Relaxed structures from a DFT study of interstitial N at the metastable form of the coincidence interface of Al-terminated θ-CuAl2(001) with Ta-terminated WC-type TaN(0001)

They can include metastable forms and reference structures, such as a clean host or a free molecule. Learned potentials proposed many of the starting structures, and made any amorphous part.

A slab (Al62Cu31N45Ta60), relaxed in r2SCAN with the first 48 atoms held:
198
Lattice="6.0007 6.0007 0 -12.0015 6.0007 0 0 0 35.87" pbc="T T F"
N 1.967 2.003 13.746
N -9.244 5.205 13.701
N -1.64 5.608 13.749
N 5.959 5.995 13.748
N -4.458 6.418 13.737
N -7.236 7.208 13.728
N -5.248 9.198 13.729
N -0.849 2.811 13.8
N -3.647 3.6 13.75
N 3.955 4.006 13.758
N -6.449 4.395 13.77
N 1.171 4.793 13.791
N 3.167 6.791 13.792
N 0.359 7.603 13.777
N -2.434 8.411 13.771
Ta -2.058 4.021 15.233
Ta -4.83 4.807 15.187
Ta -7.667 5.622 15.172
Ta -0.032 5.969 15.22
Ta -10.415 6.375 15.155
Ta -2.847 6.792 15.186
Ta 1.994 7.993 15.224
Ta -8.406 8.381 15.191
Ta -3.663 9.628 15.174
Ta -6.42 10.367 15.196
Ta -1.217 1.165 15.271
Ta 0.796 3.179 15.269
Ta 2.786 5.175 15.32
Ta -5.641 7.603 15.251
Ta -0.816 8.777 15.311
Cu -6.507 4.689 17.241
Cu -2.725 8.471 17.238
Cu -9.609 7.434 17.337
Cu -5.468 11.582 17.341
Cu -2.266 2.542 17.418
Cu -0.575 4.23 17.422
Al -4.4 3.554 17.631
Al -8.997 4.958 17.6
Al -4.42 6.395 17.588
Al -1.588 6.365 17.612
Al 1.157 6.792 17.597
Al -7.696 9.639 17.56
Al -7.13 7.01 17.697
Al -5.054 9.099 17.7
Al 0.059 1.906 17.804
Al 1.781 4.058 17.799
Al 3.898 6.176 17.794
Al -0.806 8.773 18.719
Ta -1.244 1.205 6.514
Ta 0.756 3.206 6.514
Ta -2.042 4.003 6.514
Ta -4.841 4.802 6.507
Ta 2.757 5.206 6.514
Ta -7.642 5.603 6.5
Ta -0.041 6.003 6.515
Ta -10.445 6.406 6.503
Ta -2.84 6.802 6.507
Ta -5.642 7.604 6.5
Ta 1.959 8.003 6.515
Ta -8.445 8.406 6.504
Ta -0.84 8.802 6.508
Ta -3.642 9.604 6.5
Ta -6.445 10.406 6.504
N 1.955 2.007 7.98
N -0.843 2.804 7.99
N -3.642 3.603 7.987
N 3.955 4.007 7.981
N -6.442 4.402 7.979
N 1.157 4.805 7.99
N -9.245 5.205 7.973
N -1.641 5.603 7.987
N 5.955 6.007 7.98
N -4.442 6.403 7.978
N 3.157 6.805 7.99
N -7.245 7.206 7.973
N 0.358 7.604 7.988
N -2.441 8.404 7.979
N -5.245 9.206 7.974
Ta -1.239 1.199 9.416
Ta 0.762 3.2 9.416
Ta -2.037 3.998 9.415
Ta -4.837 4.797 9.405
Ta 2.762 5.2 9.417
Ta -7.637 5.598 9.396
Ta -0.036 5.998 9.416
Ta -10.44 6.4 9.399
Ta -2.836 6.798 9.405
Ta -5.637 7.599 9.397
Ta 1.964 7.998 9.416
Ta -8.439 8.401 9.401
Ta -0.836 8.798 9.409
Ta -3.637 9.599 9.396
Ta -6.439 10.401 9.402
N -9.241 5.202 10.846
N 1.957 2.007 10.859
N -0.841 2.802 10.879
N -3.64 3.599 10.87
N 3.957 4.005 10.863
N -6.441 4.398 10.861
N 1.161 4.802 10.88
N -1.638 5.602 10.87
N 5.955 6.005 10.86
N -4.441 6.402 10.858
N 3.16 6.801 10.881
N -7.241 7.203 10.851
N 0.36 7.602 10.875
N -2.436 8.402 10.862
N -5.242 9.202 10.851
Ta -1.239 1.201 12.337
Ta 0.761 3.2 12.336
Ta -2.037 3.998 12.325
Ta -4.84 4.797 12.311
Ta 2.763 5.199 12.34
Ta -7.637 5.597 12.295
Ta -0.035 6 12.329
Ta -10.441 6.402 12.293
Ta -2.836 6.801 12.311
Ta -5.639 7.6 12.303
Ta 1.962 7.997 12.33
Ta -8.439 8.402 12.305
Ta -0.837 8.799 12.333
Ta -3.636 9.598 12.295
Ta -6.441 10.4 12.306
Cu -3.439 1.92 19.346
Cu 0.049 5.404 19.341
Cu -8.833 8.347 19.321
Cu -6.369 10.757 19.323
Cu -5.925 5.176 19.447
Cu -3.2 7.898 19.449
Al -1.903 3.867 19.851
Al -10.258 6.219 19.893
Al -1.155 1.057 20.366
Al 0.889 3.099 20.365
Al -8.31 4.257 20.61
Al -7.095 7.108 20.623
Al 3.762 4.199 20.73
Al -3.877 5.851 20.722
Al 1.921 6.049 20.725
Al -5.141 9.011 20.654
Al -5.166 3.084 20.757
Al -1.105 7.132 20.756
Cu -3.091 2.142 21.714
Cu -0.178 5.032 21.684
Cu -9.192 8.027 21.662
Cu -6.064 11.136 21.661
Cu -6.134 5.114 21.823
Cu -3.128 8.101 21.832
Al 0.808 1.132 22.882
Al -1.078 3.029 22.89
Al 1.895 4.111 22.913
Al -8.23 6.024 22.936
Al 3.858 6.086 22.928
Al -7.068 9.018 22.903
Al -4.082 4.159 23.037
Al -2.203 6.02 23.002
Al -5.123 7.135 23.005
Al 0.815 7.166 22.97
Al -1.119 9.1 23.016
Al -4.071 10.134 22.998
Cu -0.104 5.057 24.098
Cu -9.172 8.09 24.082
Cu -6.129 11.097 24.081
Cu -3.141 2.11 24.155
Cu -6.13 5.129 24.232
Cu -3.111 8.114 24.308
Al -2.166 4.118 25.218
Al 3.84 4.125 25.194
Al -10.09 6.018 25.246
Al 1.924 6.062 25.238
Al -1.024 7.064 25.169
Al -7.171 7.189 25.161
Al -1.096 1.12 25.276
Al 0.796 3.003 25.27
Al -5.207 3.094 25.329
Al -5.198 9.045 25.26
Al -4.025 6.075 25.419
Al -8.13 4.194 25.453
Cu -6.137 5.452 26.633
Cu -9.12 8.157 26.599
Cu -6.128 10.944 26.584
Cu -3.332 2.118 26.714
Cu 0.006 5.072 26.655
Cu -2.652 8.055 26.839
Al -1.16 2.97 27.521
Al -2.19 5.616 27.474
Al 0.051 7.575 27.507
Al 0.85 0.936 27.596
Al -6.606 8.104 27.6
Al -4.07 9.987 27.591
Al -8.438 6.076 27.7
Cu 4.371 6.563 27.68
Al -4.429 4.135 27.844
Al 1.368 3.495 27.982
Al 3.92 4.173 27.954
Al 2.032 6.038 28.015
Al -7.295 3.708 28.151
Al -4.352 6.897 28.159
Al -6.327 5.792 29.361

A slab (Al62Cu31N46Ta60), relaxed in r2SCAN with the first 48 atoms held:
199
Lattice="6.0007 6.0007 0 -12.0015 6.0007 0 0 0 35.87" pbc="T T F"
N 1.967 2.003 13.746
N -9.244 5.205 13.701
N -1.64 5.608 13.749
N 5.959 5.995 13.748
N -4.458 6.418 13.737
N -7.236 7.208 13.728
N -5.248 9.198 13.729
N -0.849 2.811 13.8
N -3.647 3.6 13.75
N 3.955 4.006 13.758
N -6.449 4.395 13.77
N 1.171 4.793 13.791
N 3.167 6.791 13.792
N 0.359 7.603 13.777
N -2.434 8.411 13.771
Ta -2.058 4.021 15.233
Ta -4.83 4.807 15.187
Ta -7.667 5.622 15.172
Ta -0.032 5.969 15.22
Ta -10.415 6.375 15.155
Ta -2.847 6.792 15.186
Ta 1.994 7.993 15.224
Ta -8.406 8.381 15.191
Ta -3.663 9.628 15.174
Ta -6.42 10.367 15.196
Ta -1.217 1.165 15.271
Ta 0.796 3.179 15.269
Ta 2.786 5.175 15.32
Ta -5.641 7.603 15.251
Ta -0.816 8.777 15.311
Cu -6.507 4.689 17.241
Cu -2.725 8.471 17.238
Cu -9.609 7.434 17.337
Cu -5.468 11.582 17.341
Cu -2.266 2.542 17.418
Cu -0.575 4.23 17.422
Al -4.4 3.554 17.631
Al -8.997 4.958 17.6
Al -4.42 6.395 17.588
Al -1.588 6.365 17.612
Al 1.157 6.792 17.597
Al -7.696 9.639 17.56
Al -7.13 7.01 17.697
Al -5.054 9.099 17.7
Al 0.059 1.906 17.804
Al 1.781 4.058 17.799
Al 3.898 6.176 17.794
Al -0.806 8.773 18.719
Ta -1.244 1.205 6.514
Ta 0.756 3.206 6.514
Ta -2.042 4.003 6.514
Ta -4.841 4.802 6.507
Ta 2.757 5.206 6.514
Ta -7.642 5.603 6.5
Ta -0.041 6.003 6.515
Ta -10.445 6.406 6.503
Ta -2.84 6.802 6.507
Ta -5.642 7.604 6.5
Ta 1.959 8.003 6.515
Ta -8.445 8.406 6.504
Ta -0.84 8.802 6.508
Ta -3.642 9.604 6.5
Ta -6.445 10.406 6.504
N 1.955 2.007 7.98
N -0.843 2.805 7.99
N -3.642 3.603 7.987
N 3.955 4.007 7.981
N -6.442 4.402 7.979
N 1.157 4.805 7.99
N -9.245 5.205 7.973
N -1.641 5.603 7.987
N 5.955 6.007 7.98
N -4.442 6.403 7.978
N 3.157 6.805 7.99
N -7.245 7.206 7.973
N 0.358 7.604 7.988
N -2.441 8.404 7.979
N -5.245 9.206 7.974
Ta -1.239 1.199 9.416
Ta 0.762 3.2 9.416
Ta -2.037 3.998 9.415
Ta -4.837 4.797 9.406
Ta 2.762 5.2 9.417
Ta -7.637 5.598 9.396
Ta -0.036 5.998 9.416
Ta -10.44 6.4 9.399
Ta -2.836 6.798 9.406
Ta -5.637 7.599 9.397
Ta 1.964 7.998 9.416
Ta -8.439 8.401 9.401
Ta -0.836 8.798 9.41
Ta -3.637 9.599 9.396
Ta -6.439 10.401 9.402
N -9.241 5.201 10.846
N 1.957 2.007 10.859
N -0.841 2.802 10.879
N -3.64 3.599 10.87
N 3.957 4.006 10.863
N -6.441 4.397 10.861
N 1.161 4.802 10.88
N -1.638 5.602 10.87
N 5.955 6.005 10.86
N -4.441 6.402 10.858
N 3.16 6.801 10.881
N -7.241 7.203 10.851
N 0.36 7.602 10.875
N -2.436 8.402 10.861
N -5.242 9.202 10.852
Ta -1.239 1.201 12.338
Ta 0.761 3.2 12.336
Ta -2.038 3.999 12.325
Ta -4.84 4.797 12.311
Ta 2.763 5.2 12.34
Ta -7.637 5.597 12.295
Ta -0.035 6 12.329
Ta -10.441 6.402 12.293
Ta -2.836 6.801 12.311
Ta -5.639 7.6 12.303
Ta 1.962 7.997 12.33
Ta -8.439 8.402 12.305
Ta -0.837 8.799 12.333
Ta -3.636 9.598 12.295
Ta -6.44 10.401 12.306
Cu 0.058 5.4 19.343
Cu -8.826 8.344 19.324
Cu -6.384 10.768 19.314
Cu -3.454 1.928 19.355
Cu -3.211 7.886 19.443
Cu -5.942 5.184 19.454
Al -1.917 3.887 19.831
Al -10.267 6.223 19.914
Al -1.155 1.079 20.365
Al 0.878 3.113 20.371
Al -8.29 4.274 20.624
Al -7.073 7.122 20.64
Al -5.135 9.038 20.628
Al 3.75 4.213 20.724
Al -3.889 5.84 20.728
Al -1.124 7.12 20.747
Al -5.192 3.089 20.789
Al 1.898 6.067 20.753
Cu -6.071 11.139 21.644
Cu -3.093 2.159 21.715
Cu -0.208 5.034 21.696
Cu -9.195 8.042 21.663
Cu -3.146 8.108 21.817
Cu -6.137 5.13 21.852
Al 0.801 1.138 22.845
Al -1.09 3.028 22.939
Al 1.864 4.136 22.908
Al 3.843 6.105 22.912
Al -7.068 9.04 22.891
Al -8.198 6.049 22.972
Al -2.219 6.021 23.003
Al -5.145 7.125 23.028
Al 0.764 7.182 22.986
Al -1.125 9.145 23.03
Al -4.058 10.184 22.957
Al -4.106 4.189 23.069
Cu -3.153 2.121 24.146
Cu -0.137 5.068 24.111
Cu -9.204 8.129 24.074
Cu -6.126 11.114 24.06
Cu -3.106 8.118 24.232
Cu -6.121 5.158 24.385
Al 3.81 4.218 25.12
Al -1.119 1.129 25.25
Al -5.245 3.008 25.243
Al -1.081 7.027 25.217
Al -7.194 7.25 25.165
Al -5.145 9.084 25.2
Al 0.733 3.039 25.271
Al -2.236 4.16 25.325
Al -10.171 6.101 25.261
Al 1.864 6.109 25.299
Al -8.204 4.279 25.386
Al -4.069 6.195 25.513
Cu -9.113 8.362 26.482
Cu -6.161 10.941 26.566
Cu -3.466 2.2 26.731
Cu -0.068 5.034 26.661
Cu -2.725 8.195 26.669
Cu -6.269 5.895 27.039
Al -6.531 8.43 27.453
Al -1.28 3.036 27.625
Al -4.398 4.32 27.603
Cu 4.152 6.643 27.604
Al -0.087 7.681 27.634
Al 0.509 0.92 27.676
Al -2.146 5.815 27.707
Al -4.087 10.004 27.663
Al -8.718 6.337 27.828
Al 3.846 4.328 27.921
Al -7.385 4.035 28.121
Al 1.843 6.023 28.066
Al 1.349 3.392 28.185
Al -4.434 7.068 28.265
N -9.944 7.65 28.358
Al -2.288 7.98 29.38

A slab (Al62Cu31N46Ta60), relaxed in r2SCAN with the first 48 atoms held:
199
Lattice="6.0007 6.0007 0 -12.0015 6.0007 0 0 0 35.87" pbc="T T F"
N 1.967 2.003 13.746
N -9.244 5.205 13.701
N -1.64 5.608 13.749
N 5.959 5.995 13.748
N -4.458 6.418 13.737
N -7.236 7.208 13.728
N -5.248 9.198 13.729
N -0.849 2.811 13.8
N -3.647 3.6 13.75
N 3.955 4.006 13.758
N -6.449 4.395 13.77
N 1.171 4.793 13.791
N 3.167 6.791 13.792
N 0.359 7.603 13.777
N -2.434 8.411 13.771
Ta -2.058 4.021 15.233
Ta -4.83 4.807 15.187
Ta -7.667 5.622 15.172
Ta -0.032 5.969 15.22
Ta -10.415 6.375 15.155
Ta -2.847 6.792 15.186
Ta 1.994 7.993 15.224
Ta -8.406 8.381 15.191
Ta -3.663 9.628 15.174
Ta -6.42 10.367 15.196
Ta -1.217 1.165 15.271
Ta 0.796 3.179 15.269
Ta 2.786 5.175 15.32
Ta -5.641 7.603 15.251
Ta -0.816 8.777 15.311
Cu -6.507 4.689 17.241
Cu -2.725 8.471 17.238
Cu -9.609 7.434 17.337
Cu -5.468 11.582 17.341
Cu -2.266 2.542 17.418
Cu -0.575 4.23 17.422
Al -4.4 3.554 17.631
Al -8.997 4.958 17.6
Al -4.42 6.395 17.588
Al -1.588 6.365 17.612
Al 1.157 6.792 17.597
Al -7.696 9.639 17.56
Al -7.13 7.01 17.697
Al -5.054 9.099 17.7
Al 0.059 1.906 17.804
Al 1.781 4.058 17.799
Al 3.898 6.176 17.794
Al -0.806 8.773 18.719
Ta -1.244 1.205 6.514
Ta 0.756 3.206 6.514
Ta -2.042 4.003 6.514
Ta -4.841 4.802 6.507
Ta 2.757 5.206 6.514
Ta -7.642 5.603 6.5
Ta -0.041 6.003 6.515
Ta -10.445 6.406 6.503
Ta -2.84 6.802 6.507
Ta -5.642 7.604 6.5
Ta 1.959 8.003 6.515
Ta -8.445 8.406 6.504
Ta -0.84 8.802 6.508
Ta -3.642 9.604 6.5
Ta -6.445 10.406 6.504
N 1.955 2.007 7.98
N -0.843 2.804 7.99
N -3.642 3.603 7.987
N 3.955 4.007 7.981
N -6.442 4.402 7.979
N 1.157 4.805 7.99
N -9.245 5.205 7.973
N -1.641 5.603 7.987
N 5.955 6.007 7.98
N -4.442 6.403 7.978
N 3.157 6.805 7.991
N -7.245 7.206 7.973
N 0.358 7.604 7.988
N -2.441 8.404 7.979
N -5.245 9.206 7.974
Ta -1.239 1.199 9.416
Ta 0.762 3.2 9.416
Ta -2.037 3.998 9.415
Ta -4.837 4.797 9.406
Ta 2.762 5.2 9.417
Ta -7.637 5.598 9.396
Ta -0.036 5.998 9.416
Ta -10.44 6.4 9.399
Ta -2.836 6.798 9.405
Ta -5.638 7.599 9.397
Ta 1.964 7.998 9.416
Ta -8.439 8.401 9.401
Ta -0.836 8.798 9.41
Ta -3.637 9.599 9.396
Ta -6.439 10.401 9.402
N -9.241 5.202 10.846
N 1.957 2.007 10.859
N -0.841 2.802 10.879
N -3.64 3.599 10.871
N 3.957 4.005 10.863
N -6.441 4.398 10.861
N 1.161 4.802 10.88
N -1.638 5.602 10.87
N 5.955 6.005 10.86
N -4.441 6.402 10.858
N 3.16 6.801 10.881
N -7.241 7.203 10.851
N 0.36 7.602 10.876
N -2.437 8.402 10.862
N -5.242 9.202 10.851
Ta -1.239 1.201 12.338
Ta 0.761 3.2 12.337
Ta -2.038 3.998 12.325
Ta -4.84 4.798 12.311
Ta 2.763 5.199 12.34
Ta -7.637 5.597 12.295
Ta -0.035 6 12.329
Ta -10.441 6.402 12.293
Ta -2.837 6.801 12.311
Ta -5.639 7.6 12.303
Ta 1.962 7.997 12.33
Ta -8.439 8.402 12.305
Ta -0.837 8.799 12.333
Ta -3.636 9.598 12.295
Ta -6.441 10.401 12.306
Cu -3.438 1.901 19.341
Cu 0.049 5.402 19.338
Cu -8.83 8.345 19.341
Cu -6.402 10.786 19.338
Cu -5.911 5.191 19.431
Cu -3.228 7.905 19.438
Al -1.898 3.853 19.82
Al -10.287 6.226 19.889
Al -1.156 1.056 20.403
Al 0.888 3.106 20.391
Al -8.315 4.298 20.585
Al -7.084 7.119 20.645
Al -5.16 9.062 20.644
Al -5.165 3.083 20.743
Al -3.85 5.828 20.712
Al 1.908 6.048 20.741
Al -1.122 7.136 20.731
Al 3.753 4.19 20.776
Cu -3.089 2.154 21.701
Cu -0.209 5.051 21.681
Cu -9.196 8.008 21.691
Cu -6.096 11.127 21.719
Cu -6.142 5.123 21.785
Cu -3.148 8.13 21.788
Al 0.792 1.118 22.905
Al -1.078 3.038 22.901
Al 1.856 4.109 22.916
Al -4.074 4.173 23.019
Al -8.204 6.021 23.006
Al -2.212 6.078 23.02
Al 3.841 6.085 22.953
Al -5.179 7.16 22.965
Al 0.789 7.188 22.962
Al -7.114 9.051 22.999
Al -1.119 9.111 22.97
Al -4.126 10.162 23.003
Cu -3.121 2.113 24.126
Cu -0.167 5.117 24.085
Cu -9.189 8.076 24.11
Cu -6.11 5.124 24.182
Cu -3.149 8.143 24.173
Cu -6.188 11.108 24.196
Al 1.889 6.053 25.188
Al 0.74 3.044 25.255
Al -5.163 3.098 25.338
Al 3.729 4.058 25.348
Al -2.186 4.173 25.259
Al -10.158 6.021 25.303
Al -7.12 7.164 25.305
Al -1.084 7.216 25.299
Al -5.204 9.076 25.341
Al -1.141 1.129 25.401
Al -8.145 4.21 25.369
Al -4.066 6.135 25.389
Cu -0.104 5.19 26.549
Cu -3.135 2.098 26.638
Cu -6.03 5.165 26.638
Cu -9.285 7.954 26.564
Cu -3.16 8.222 26.582
Cu -6.318 10.976 26.652
Al 3.202 5.71 27.482
Al 0.677 7.353 27.499
Al -1.158 3.358 27.641
Al -3.927 4.249 27.556
Al -5.313 7.387 27.642
Al 0.663 1.157 27.73
Al -7.894 6.232 27.747
Al -2.08 6.191 27.715
Al 1.574 3.764 27.761
Al -1.162 9.27 27.816
Al -7.574 9.002 27.944
Al -3.777 10.372 27.893
N -5.213 11.414 28.379
Cu -1.717 1.357 28.723
Al -3.187 8.075 29.213
Al -6.812 11.133 29.259

A slab (Al62Cu31N45Ta60), relaxed in r2SCAN with the first 48 atoms held:
198
Lattice="6.0007 6.0007 0 -12.0015 6.0007 0 0 0 35.87" pbc="T T F"
N 1.967 2.003 13.746
N -9.244 5.205 13.701
N -1.64 5.608 13.749
N 5.959 5.995 13.748
N -4.458 6.418 13.737
N -7.236 7.208 13.728
N -5.248 9.198 13.729
N -0.849 2.811 13.8
N -3.647 3.6 13.75
N 3.955 4.006 13.758
N -6.449 4.395 13.77
N 1.171 4.793 13.791
N 3.167 6.791 13.792
N 0.359 7.603 13.777
N -2.434 8.411 13.771
Ta -2.058 4.021 15.233
Ta -4.83 4.807 15.187
Ta -7.667 5.622 15.172
Ta -0.032 5.969 15.22
Ta -10.415 6.375 15.155
Ta -2.847 6.792 15.186
Ta 1.994 7.993 15.224
Ta -8.406 8.381 15.191
Ta -3.663 9.628 15.174
Ta -6.42 10.367 15.196
Ta -1.217 1.165 15.271
Ta 0.796 3.179 15.269
Ta 2.786 5.175 15.32
Ta -5.641 7.603 15.251
Ta -0.816 8.777 15.311
Cu -6.507 4.689 17.241
Cu -2.725 8.471 17.238
Cu -9.609 7.434 17.337
Cu -5.468 11.582 17.341
Cu -2.266 2.542 17.418
Cu -0.575 4.23 17.422
Al -4.4 3.554 17.631
Al -8.997 4.958 17.6
Al -4.42 6.395 17.588
Al -1.588 6.365 17.612
Al 1.157 6.792 17.597
Al -7.696 9.639 17.56
Al -7.13 7.01 17.697
Al -5.054 9.099 17.7
Al 0.059 1.906 17.804
Al 1.781 4.058 17.799
Al 3.898 6.176 17.794
Al -0.806 8.773 18.719
Ta -1.244 1.205 6.514
Ta 0.756 3.206 6.514
Ta -2.042 4.003 6.514
Ta -4.841 4.802 6.507
Ta 2.757 5.206 6.515
Ta -7.642 5.603 6.5
Ta -0.041 6.003 6.515
Ta -10.445 6.406 6.503
Ta -2.84 6.802 6.507
Ta -5.642 7.604 6.5
Ta 1.959 8.003 6.515
Ta -8.445 8.406 6.504
Ta -0.84 8.802 6.508
Ta -3.642 9.604 6.5
Ta -6.445 10.406 6.504
N 1.955 2.007 7.98
N -0.843 2.805 7.99
N -3.642 3.603 7.987
N 3.955 4.007 7.981
N -6.442 4.402 7.979
N 1.157 4.805 7.99
N -9.245 5.205 7.973
N -1.641 5.603 7.987
N 5.955 6.007 7.98
N -4.442 6.403 7.978
N 3.157 6.805 7.991
N -7.245 7.206 7.974
N 0.358 7.604 7.989
N -2.441 8.404 7.979
N -5.245 9.206 7.974
Ta -1.239 1.2 9.416
Ta 0.762 3.2 9.416
Ta -2.037 3.998 9.415
Ta -4.837 4.797 9.406
Ta 2.762 5.2 9.418
Ta -7.637 5.598 9.396
Ta -0.036 5.998 9.416
Ta -10.44 6.4 9.399
Ta -2.836 6.798 9.406
Ta -5.638 7.599 9.397
Ta 1.964 7.998 9.416
Ta -8.439 8.401 9.401
Ta -0.836 8.798 9.41
Ta -3.637 9.599 9.396
Ta -6.439 10.401 9.402
N -9.241 5.202 10.847
N 1.957 2.007 10.859
N -0.841 2.802 10.879
N -3.64 3.599 10.87
N 3.957 4.005 10.863
N -6.441 4.398 10.861
N 1.161 4.802 10.88
N -1.638 5.602 10.87
N 5.955 6.005 10.86
N -4.441 6.402 10.858
N 3.16 6.801 10.881
N -7.241 7.203 10.851
N 0.36 7.602 10.876
N -2.436 8.402 10.862
N -5.242 9.202 10.851
Ta -1.239 1.201 12.338
Ta 0.761 3.2 12.337
Ta -2.038 3.999 12.325
Ta -4.84 4.798 12.311
Ta 2.762 5.2 12.34
Ta -7.637 5.597 12.295
Ta -0.035 6 12.329
Ta -10.441 6.402 12.293
Ta -2.837 6.801 12.311
Ta -5.639 7.6 12.303
Ta 1.962 7.997 12.33
Ta -8.439 8.402 12.305
Ta -0.837 8.799 12.333
Ta -3.636 9.598 12.295
Ta -6.441 10.401 12.306
Cu -3.445 1.895 19.34
Cu 0.053 5.396 19.347
Cu -8.831 8.345 19.332
Cu -6.392 10.789 19.329
Cu -5.92 5.185 19.432
Cu -3.219 7.886 19.437
Al -1.906 3.855 19.819
Al -10.277 6.232 19.887
Al -1.158 1.066 20.386
Al 0.882 3.104 20.398
Al -8.318 4.29 20.592
Al -7.075 7.121 20.634
Al -5.153 9.055 20.628
Al -5.163 3.08 20.745
Al -3.85 5.813 20.713
Al -1.114 7.129 20.743
Al 3.763 4.194 20.752
Al 1.908 6.045 20.756
Cu -3.089 2.154 21.697
Cu -0.201 5.053 21.699
Cu -9.179 8.016 21.673
Cu -6.073 11.142 21.689
Cu -6.14 5.114 21.786
Cu -3.149 8.114 21.79
Al 0.809 1.156 22.88
Al -1.093 3.053 22.905
Al 1.866 4.124 22.92
Al 3.851 6.097 22.937
Al -4.072 4.164 23.036
Al -8.194 6.032 22.994
Al -2.201 6.061 23.033
Al -5.173 7.134 22.968
Al 0.808 7.159 23.006
Al -7.087 9.055 22.961
Al -1.112 9.084 22.979
Al -4.097 10.151 22.988
Cu -3.114 2.104 24.126
Cu -0.158 5.1 24.122
Cu -9.16 8.108 24.082
Cu -6.134 11.126 24.119
Cu -6.129 5.104 24.187
Cu -3.158 8.117 24.18
Al -1.08 1.155 25.35
Al -5.181 3.056 25.336
Al 0.798 3.053 25.284
Al -2.181 4.146 25.349
Al 3.81 4.158 25.301
Al -10.085 6.072 25.289
Al 1.919 6.056 25.33
Al -7.1 7.148 25.311
Al -1.091 7.181 25.345
Al -8.17 4.17 25.369
Al -4.1 6.066 25.382
Al -5.217 9.054 25.359
Cu -9.14 8.126 26.524
Cu -6.119 11.107 26.544
Cu -3.112 2.087 26.62
Cu -0.159 5.136 26.594
Cu -3.183 8.136 26.571
Cu -6.131 5.08 26.655
Al 0.731 7.265 27.525
Al -0.963 3.035 27.57
Al 1.873 4.135 27.55
Al -4.022 4.17 27.579
Al -8.108 6.162 27.63
Al -7.146 9.023 27.643
Al 3.736 5.951 27.678
Al -2.194 6.09 27.693
Al -10.905 7.011 27.745
Al -5.221 7.104 27.728
Al -3.971 10.271 27.701
Al -1.174 9.104 27.788
Cu -0.801 1.224 29.155
Al -3.268 8.156 29.222
Al -6.121 10.927 29.192
